Relaxed structures: Im-3m Nb(100) on Fd-3m Y2Ti2O7(100)

5 cells of Nb(100) on 1 of Y2Ti2O7(100), with [012] along [011]; the film is strained by −3.2% and −3.2% in the plane and +3.9% along its normal. The learned potential PET-MAD placed the film on the substrate, for up to three pairs of terminations. DFT then relaxed up to 6 Å on each side of the interface, with the rest of the substrate held and the rest of the film rigid, and the same atoms of each slab alone.

The interface (35 Nb, 56 O, 16 Ti and 16 Y atoms), relaxed in r2SCAN+rVV10:
123
Lattice="7.1271 0 0 0 7.1271 0 0 0 48" pbc="T T F"
O 1.437 1.555 7.093
O 1.432 5.567 7.097
Y 1.88 3.56 8.019
Ti 1.342 7.125 8.008
O 6.942 0.001 9.14
O 0.252 3.563 9.348
O 2.249 1.294 9.423
O 2.248 5.834 9.426
O 3.549 3.562 9.839
Y 0.084 1.777 10.523
Y 0.085 5.354 10.521
Ti 3.37 1.833 10.7
Ti 3.372 5.287 10.697
O 3.602 0 11.472
O 5.123 2.097 11.658
O 5.124 5.031 11.657
O 0.037 -0.001 11.888
O 2.043 2.11 11.893
O 2.044 5.018 11.893
O 0.022 3.562 12.415
Y 5.338 0.001 13.029
Ti 5.426 3.565 13.004
Y 1.76 0 13.137
Ti 1.798 3.564 13.245
O 3.564 3.564 13.909
O 3.564 0 14.363
O 1.461 2.103 14.363
O 5.666 2.103 14.363
O 1.461 5.024 14.363
O 5.666 5.024 14.363
O 0 0 14.816
Ti 0 1.782 15.622
Y 3.564 1.782 15.622
Ti 0 5.345 15.622
Y 3.564 5.345 15.622
O 0 3.564 16.428
O 1.461 1.461 16.882
O 5.666 1.461 16.882
O 3.564 3.564 16.882
O 1.461 5.666 16.882
O 5.666 5.666 16.882
O 3.564 0 17.336
Ti 1.782 0 18.142
Ti 5.345 0 18.142
Y 1.782 3.564 18.142
Y 5.345 3.564 18.142
O 0 0 18.948
O 2.103 1.461 19.402
O 5.024 1.461 19.402
O 0 3.564 19.402
O 2.103 5.666 19.402
O 5.024 5.666 19.402
O 3.564 3.564 19.856
Y 0 1.782 20.662
Ti 3.564 1.782 20.662
Y 0 5.345 20.662
Ti 3.564 5.345 20.662
O 3.564 0 21.468
O 0 0 21.922
O 2.103 2.103 21.922
O 5.024 2.103 21.922
O 2.103 5.024 21.922
O 5.024 5.024 21.922
O 0 3.564 22.376
Y 5.303 0.013 23.1
Ti 5.294 3.563 23.056
Y 1.792 0.03 23.244
Ti 1.829 3.57 23.175
O 3.587 3.551 23.973
O 3.621 0.036 24.379
O 5.646 2.112 24.434
O 5.637 5.054 24.385
O 1.564 2.049 24.639
O 1.588 5.118 24.594
O 0.011 0.022 24.85
Ti 7.022 5.331 25.508
Ti 7.011 1.83 25.578
Y 3.661 1.834 25.737
Y 3.658 5.309 25.66
O 0.094 3.587 26.349
O 5.906 5.772 26.939
O 3.932 3.606 26.951
O 3.467 7.078 27.047
O 5.825 1.443 27.057
Y 5.769 3.708 28.04
Ti 4.991 0.017 28.111
O 5.129 5.583 29.324
O 4.02 1.114 29.367
Nb 2.5 0.759 30.718
Nb 5.429 1.624 30.8
Nb 6.634 6.282 30.753
Nb 3.898 4.968 30.91
Nb 0.99 3.373 30.965
Nb 3.24 2.703 32.52
Nb 6.06 4.056 32.519
Nb 1.771 5.572 32.489
Nb 0.406 1.237 32.581
Nb 4.637 6.934 32.582
Nb 2.543 0.545 34.21
Nb 5.414 1.95 34.227
Nb 1.13 3.393 34.239
Nb 3.981 4.806 34.199
Nb 6.85 6.22 34.214
Nb 0.446 1.26 35.935
Nb 3.297 2.685 35.935
Nb 6.148 4.111 35.935
Nb 1.871 5.536 35.935
Nb 4.722 6.962 35.935
Nb 2.583 0.546 37.645
Nb 5.434 1.972 37.645
Nb 1.158 3.397 37.645
Nb 4.009 4.822 37.645
Nb 6.86 6.248 37.645
Nb 0.446 1.258 39.338
Nb 3.297 2.684 39.338
Nb 6.148 4.109 39.338
Nb 1.872 5.535 39.338
Nb 4.722 6.96 39.338
Nb 2.584 0.543 40.92
Nb 5.434 1.969 40.92
Nb 1.158 3.394 40.92
Nb 4.009 4.82 40.92
Nb 6.86 6.245 40.92

The slab of Fd-3m Y2Ti2O7(100) alone (56 O, 16 Ti and 16 Y atoms), relaxed in r2SCAN+rVV10:
88
Lattice="7.1271 0 0 0 7.1271 0 0 0 35.84" pbc="T T F"
O 1.437 1.555 6.873
O 1.432 5.567 6.877
Y 1.88 3.56 7.798
Ti 1.342 7.125 7.787
O 6.942 0.001 8.919
O 0.252 3.563 9.128
O 2.249 1.294 9.203
O 2.248 5.834 9.205
O 3.549 3.562 9.618
Y 0.084 1.777 10.302
Y 0.085 5.354 10.3
Ti 3.37 1.833 10.479
Ti 3.372 5.287 10.477
O 3.602 0 11.251
O 5.123 2.097 11.437
O 5.124 5.031 11.436
O 0.037 -0.001 11.668
O 2.043 2.11 11.672
O 2.044 5.018 11.673
O 0.022 3.562 12.195
Y 5.338 0.001 12.809
Ti 5.426 3.565 12.783
Y 1.76 0 12.916
Ti 1.798 3.564 13.024
O 3.564 3.564 13.688
O 3.564 0 14.142
O 1.461 2.103 14.142
O 5.666 2.103 14.142
O 1.461 5.024 14.142
O 5.666 5.024 14.142
O 0 0 14.596
Ti 0 1.782 15.402
Y 3.564 1.782 15.402
Ti 0 5.345 15.402
Y 3.564 5.345 15.402
O 0 3.564 16.208
O 1.461 1.461 16.662
O 5.666 1.461 16.662
O 3.564 3.564 16.662
O 1.461 5.666 16.662
O 5.666 5.666 16.662
O 3.564 0 17.116
Ti 1.782 0 17.922
Ti 5.345 0 17.922
Y 1.782 3.564 17.922
Y 5.345 3.564 17.922
O 0 0 18.728
O 2.103 1.461 19.182
O 5.024 1.461 19.182
O 0 3.564 19.182
O 2.103 5.666 19.182
O 5.024 5.666 19.182
O 3.564 3.564 19.635
Y 0 1.782 20.442
Ti 3.564 1.782 20.442
Y 0 5.345 20.442
Ti 3.564 5.345 20.442
O 3.564 0 21.248
O 0 0 21.701
O 2.103 2.103 21.701
O 5.024 2.103 21.701
O 2.103 5.024 21.701
O 5.024 5.024 21.701
O 0 3.564 22.155
Ti 5.356 3.563 22.826
Y 5.324 0 22.924
Y 1.78 0.003 23.028
Ti 1.848 3.566 23.062
O 3.586 3.564 23.644
O 3.606 0 24.168
O 5.608 2.107 24.172
O 5.608 5.021 24.172
O 1.556 2.096 24.395
O 1.556 5.031 24.395
O 0.042 0 24.59
Ti 6.935 1.83 25.372
Ti 6.935 5.299 25.372
Y 3.656 1.776 25.534
Y 3.657 5.352 25.535
O 7.091 3.564 26.218
O 5.808 1.29 26.638
O 5.807 5.839 26.637
O 3.816 3.564 26.698
O 3.372 0 26.903
Ti 4.881 0 28.054
Y 5.428 3.562 28.062
O 4.949 1.562 28.961
O 4.951 5.564 28.959

The strained slab of Im-3m Nb(100) alone (35 Nb atoms), relaxed in r2SCAN+rVV10:
35
Lattice="7.1271 0 0 0 7.1271 0 0 0 23.04" pbc="T T F"
Nb 2.588 0.579 6.514
Nb 5.438 2.005 6.514
Nb 1.162 3.43 6.514
Nb 4.013 4.856 6.514
Nb 6.864 6.281 6.514
Nb 0.448 1.293 8.104
Nb 3.299 2.719 8.104
Nb 6.15 4.144 8.104
Nb 1.874 5.569 8.104
Nb 4.724 6.995 8.104
Nb 2.586 0.581 9.765
Nb 5.436 2.007 9.765
Nb 1.16 3.432 9.765
Nb 4.011 4.857 9.765
Nb 6.862 6.283 9.765
Nb 0.447 1.294 11.518
Nb 3.298 2.72 11.518
Nb 6.149 4.145 11.518
Nb 1.872 5.571 11.518
Nb 4.723 6.996 11.518
Nb 2.584 0.581 13.229
Nb 5.435 2.006 13.229
Nb 1.159 3.431 13.229
Nb 4.01 4.857 13.229
Nb 6.86 6.282 13.229
Nb 0.447 1.293 14.922
Nb 3.298 2.718 14.922
Nb 6.149 4.144 14.922
Nb 1.872 5.569 14.922
Nb 4.723 6.994 14.922
Nb 2.584 0.578 16.504
Nb 5.435 2.003 16.504
Nb 1.159 3.429 16.504
Nb 4.01 4.854 16.504
Nb 6.861 6.279 16.504

The interface (35 Nb, 56 O, 16 Ti and 16 Y atoms), relaxed in r2SCAN+rVV10:
123
Lattice="7.1271 0 0 0 7.1271 0 0 0 46.08" pbc="T T F"
O 1.925 5.839 6.799
Y 2.168 3.989 8.053
Ti 1.789 7.102 8.054
O 2.769 1.557 8.539
O 0.155 0.417 8.665
O 0.303 3.689 8.962
O 4.84 6.044 9.102
O 2.008 5.826 9.331
O 3.584 3.689 9.691
Y 6.817 5.609 9.935
Ti 3.458 1.916 10.323
Y 7.096 2.03 10.332
Ti 3.726 5.542 10.374
O 3.562 0.151 11.237
O 5.071 2.2 11.311
O 2.003 2.161 11.359
O 7.112 0.076 11.487
O 5.132 5.122 11.558
O 2.234 5.06 11.708
O 7.118 3.546 12.123
Y 5.387 0.023 12.827
Ti 5.38 3.6 12.834
Ti 1.793 3.687 12.809
Y 1.768 7.095 12.769
O 3.564 3.564 13.613
O 3.564 0 14.067
O 1.461 2.103 14.067
O 5.666 2.103 14.067
O 1.461 5.024 14.067
O 5.666 5.024 14.067
O 0 0 14.521
Ti 0 1.782 15.327
Y 3.564 1.782 15.327
Ti 0 5.345 15.327
Y 3.564 5.345 15.327
O 0 3.564 16.133
O 1.461 1.461 16.587
O 5.666 1.461 16.587
O 3.564 3.564 16.587
O 1.461 5.666 16.587
O 5.666 5.666 16.587
O 3.564 0 17.041
Ti 1.782 0 17.847
Ti 5.345 0 17.847
Y 1.782 3.564 17.847
Y 5.345 3.564 17.847
O 0 0 18.653
O 2.103 1.461 19.107
O 5.024 1.461 19.107
O 0 3.564 19.107
O 2.103 5.666 19.107
O 5.024 5.666 19.107
O 3.564 3.564 19.561
Y 0 1.782 20.367
Ti 3.564 1.782 20.367
Y 0 5.345 20.367
Ti 3.564 5.345 20.367
O 3.564 0 21.173
O 0 0 21.627
O 2.103 2.103 21.627
O 5.024 2.103 21.627
O 2.103 5.024 21.627
O 5.024 5.024 21.627
O 0 3.564 22.08
Y 1.82 0.059 22.871
Y 5.343 0.118 22.94
Ti 1.756 3.533 22.854
Ti 5.325 3.473 22.884
O 3.544 3.511 23.634
O 5.829 2.138 24.018
O 1.512 2.059 24.161
O 1.498 5.054 24.195
O 5.536 5.072 24.234
O 3.56 0.083 24.255
O 0.042 7.084 24.474
Y 3.452 5.198 25.177
Ti 7.026 5.315 25.251
Ti 0.111 1.635 25.449
Y 3.243 1.798 25.716
O 0.106 3.543 25.871
O 5.593 1.35 26.396
O 3.683 3.702 26.672
O 1.309 1.27 26.849
O 6.343 5.743 26.971
O 3.201 6.194 27.25
Y 5.673 3.489 27.384
Ti 4.934 7.044 27.569
O 3.761 1.447 27.972
Nb 2.235 0.327 28.876
Nb 3.283 4.829 28.979
Nb 6.583 5.979 29.242
Nb 0.819 2.719 29.3
Nb 4.973 1.621 29.646
Nb 1.39 5.236 30.827
Nb 5.703 3.84 30.926
Nb 4.225 6.617 30.923
Nb 0.081 0.877 31.039
Nb 2.759 2.415 31.017
Nb 3.537 4.547 32.633
Nb 6.395 5.922 32.624
Nb 2.119 0.234 32.674
Nb 4.947 1.692 32.681
Nb 0.681 3.1 32.658
Nb 7.103 0.966 34.354
Nb 2.827 2.392 34.354
Nb 5.677 3.817 34.354
Nb 1.401 5.242 34.354
Nb 4.252 6.668 34.354
Nb 2.113 0.253 36.065
Nb 4.964 1.678 36.065
Nb 0.688 3.103 36.065
Nb 3.538 4.529 36.065
Nb 6.389 5.954 36.065
Nb 7.103 0.965 37.758
Nb 2.827 2.39 37.758
Nb 5.678 3.815 37.758
Nb 1.401 5.241 37.758
Nb 4.252 6.666 37.758
Nb 2.113 0.25 39.34
Nb 4.964 1.675 39.34
Nb 0.688 3.101 39.34
Nb 3.539 4.526 39.34
Nb 6.389 5.951 39.34
